Relaxed structures: Cd3AlGa2Bi3Te3

The Al and Ga atoms of Cd3AlGa2Bi3Te3 were arranged in different patterns on the sites that they share. All patterns used one cell of 24 atoms with 6 of these sites, and the atoms and the lattice relaxed.

Cd3AlGa2Bi3Te3 (Cm), Cm order with 67% unlike pairs, relaxed in r2SCAN:
{"group": "Cm", "cell": {"a": 7.847, "b": 13.677, "c": 7.959, "beta": 109.04}, "sites": [["Al", "2a", 0.3354, 0.5, 0.5044], ["Bi", "2a", 0.4612, 0, 0.3822], ["Bi", "4b", 0.4599, 0.3336, 0.3821], ["Cd", "2a", 0.3362, 0, 0.0005], ["Cd", "4b", 0.3323, 0.3321, 0.0004], ["Ga", "4b", 0.3325, 0.1667, 0.4954], ["Te", "2a", 0.4521, 0.5, 0.8573], ["Te", "4b", 0.4505, 0.1667, 0.8528]]}

Cd3AlGa2Bi3Te3 (Cm), Cm order with 67% unlike pairs, relaxed in PBEsol:
{"group": "Cm", "cell": {"a": 7.809, "b": 13.583, "c": 7.89, "beta": 109.08}, "sites": [["Al", "2a", 0.3347, 0.5, 0.5044], ["Bi", "2a", 0.4608, 0, 0.3814], ["Bi", "4b", 0.4598, 0.3334, 0.3812], ["Cd", "2a", 0.3363, 0, 0.9993], ["Cd", "4b", 0.332, 0.3322, 0.9989], ["Ga", "4b", 0.3316, 0.1667, 0.4956], ["Te", "2a", 0.4538, 0.5, 0.86], ["Te", "4b", 0.4515, 0.1667, 0.8546]]}

Cd3AlGa2Bi3Te3 (Cm), Cm order with 67% unlike pairs, relaxed in r2SCAN+D4:
{"group": "Cm", "cell": {"a": 7.808, "b": 13.62, "c": 7.924, "beta": 108.98}, "sites": [["Al", "2a", 0.3313, 0.5, 0.4956], ["Bi", "2a", 0.2055, 0, 0.6179], ["Bi", "4b", 0.2068, 0.3336, 0.618], ["Cd", "2a", 0.3302, 0, 0.9993], ["Cd", "4b", 0.3343, 0.3321, 0.9994], ["Ga", "4b", 0.3343, 0.1667, 0.5047], ["Te", "2a", 0.2144, 0.5, 0.1425], ["Te", "4b", 0.2163, 0.1667, 0.1473]]}

Cd3AlGa2Bi3Te3 (Cm), Cm order with 56% unlike pairs, relaxed in r2SCAN:
{"group": "Cm", "cell": {"a": 15.281, "b": 13.674, "c": 7.85, "beta": 100.03}, "sites": [["Al", "4b", 0.255, 0.1664, 0.2507], ["Bi", "2a", 0.194, 0, 0.0661], ["Bi", "2a", 0.1944, 0.5, 0.5648], ["Bi", "4b", 0.1942, 0.333, 0.0655], ["Bi", "4b", 0.1942, 0.1666, 0.5641], ["Cd", "2a", 0.0031, 0, 0.001], ["Cd", "2a", 0.0036, 0.5, 0.5038], ["Cd", "4b", 0.0033, 0.3333, 0.9985], ["Cd", "4b", 0.0034, 0.1654, 0.5021], ["Ga", "2a", 0.2505, 0, 0.7506], ["Ga", "2a", 0.2512, 0.5, 0.2488], ["Ga", "4b", 0.2512, 0.3332, 0.7504], ["Te", "2a", 0.4293, 0, 0.8107], ["Te", "2a", 0.4298, 0.5, 0.3098], ["Te", "4b", 0.4299, 0.3335, 0.8103], ["Te", "4b", 0.4315, 0.1668, 0.3107]]}

Cd3AlGa2Bi3Te3 (Cm), Cm order with 56% unlike pairs, relaxed in PBEsol:
{"group": "Cm", "cell": {"a": 15.146, "b": 13.58, "c": 7.81, "beta": 100.07}, "sites": [["Al", "4b", 0.2549, 0.1665, 0.2512], ["Bi", "2a", 0.1935, 0, 0.0656], ["Bi", "2a", 0.194, 0.5, 0.5645], ["Bi", "4b", 0.1938, 0.3332, 0.0652], ["Bi", "4b", 0.1939, 0.1666, 0.5641], ["Cd", "2a", 0.0023, 0, 0.0007], ["Cd", "2a", 0.0029, 0.5, 0.5034], ["Cd", "4b", 0.0026, 0.3333, 0.9982], ["Cd", "4b", 0.0027, 0.1655, 0.5018], ["Ga", "2a", 0.2506, 0, 0.7511], ["Ga", "2a", 0.2513, 0.5, 0.2497], ["Ga", "4b", 0.2513, 0.3332, 0.751], ["Te", "2a", 0.4302, 0, 0.8106], ["Te", "2a", 0.4307, 0.5, 0.3099], ["Te", "4b", 0.4308, 0.3335, 0.8103], ["Te", "4b", 0.4328, 0.1668, 0.3107]]}

Cd3AlGa2Bi3Te3 (Cm), Cm order with 56% unlike pairs, relaxed in r2SCAN+D4:
{"group": "Cm", "cell": {"a": 15.22, "b": 13.619, "c": 7.808, "beta": 100.04}, "sites": [["Al", "4b", 0.2549, 0.1664, 0.2505], ["Bi", "2a", 0.194, 0, 0.0662], ["Bi", "2a", 0.1944, 0.5, 0.5648], ["Bi", "4b", 0.1941, 0.333, 0.0656], ["Bi", "4b", 0.1942, 0.1666, 0.5642], ["Cd", "2a", 0.0032, 0, 0.001], ["Cd", "2a", 0.0037, 0.5, 0.5039], ["Cd", "4b", 0.0034, 0.3333, 0.9986], ["Cd", "4b", 0.0035, 0.1654, 0.5021], ["Ga", "2a", 0.2504, 0, 0.7504], ["Ga", "2a", 0.2512, 0.5, 0.2485], ["Ga", "4b", 0.2512, 0.3332, 0.7501], ["Te", "2a", 0.4292, 0, 0.8109], ["Te", "2a", 0.4297, 0.5, 0.31], ["Te", "4b", 0.4298, 0.3335, 0.8105], ["Te", "4b", 0.4315, 0.1668, 0.3109]]}

Cd3AlGa2Bi3Te3 (Cc), relaxed in PBEsol:
{"group": "Cc", "cell": {"a": 15.145, "b": 13.578, "c": 7.812, "beta": 100.06}, "sites": [["Al", "4a", 0.0045, 0.0831, 0.2522], ["Bi", "4a", 0.4436, 0.4168, 0.0647], ["Bi", "4a", 0.4438, 0.2503, 0.565], ["Bi", "4a", 0.444, 0.0834, 0.0645], ["Cd", "4a", 0.2525, 0.4168, 0.0003], ["Cd", "4a", 0.2526, 0.2513, 0.502], ["Cd", "4a", 0.2529, 0.0845, 0.9996], ["Ga", "4a", 0.001, 0.2499, 0.7505], ["Ga", "4a", 0.0017, 0.4165, 0.2502], ["Te", "4a", 0.1805, 0.2504, 0.8102], ["Te", "4a", 0.181, 0.4168, 0.3098], ["Te", "4a", 0.1825, 0.0835, 0.3111]]}

Cd3AlGa2Bi3Te3 (Cc), relaxed in r2SCAN+D4:
{"group": "Cc", "cell": {"a": 15.219, "b": 13.618, "c": 7.809, "beta": 100.03}, "sites": [["Al", "4a", 0.0045, 0.0831, 0.2515], ["Bi", "4a", 0.444, 0.417, 0.0649], ["Bi", "4a", 0.4442, 0.2504, 0.5654], ["Bi", "4a", 0.4443, 0.0834, 0.0648], ["Cd", "4a", 0.2533, 0.4167, 0.0007], ["Cd", "4a", 0.2534, 0.2513, 0.5024], ["Cd", "4a", 0.2536, 0.0846, 0.0001], ["Ga", "4a", 0.0008, 0.2498, 0.7495], ["Ga", "4a", 0.0016, 0.4165, 0.2491], ["Te", "4a", 0.1795, 0.2503, 0.8104], ["Te", "4a", 0.1801, 0.4168, 0.31], ["Te", "4a", 0.1813, 0.0835, 0.3114]]}
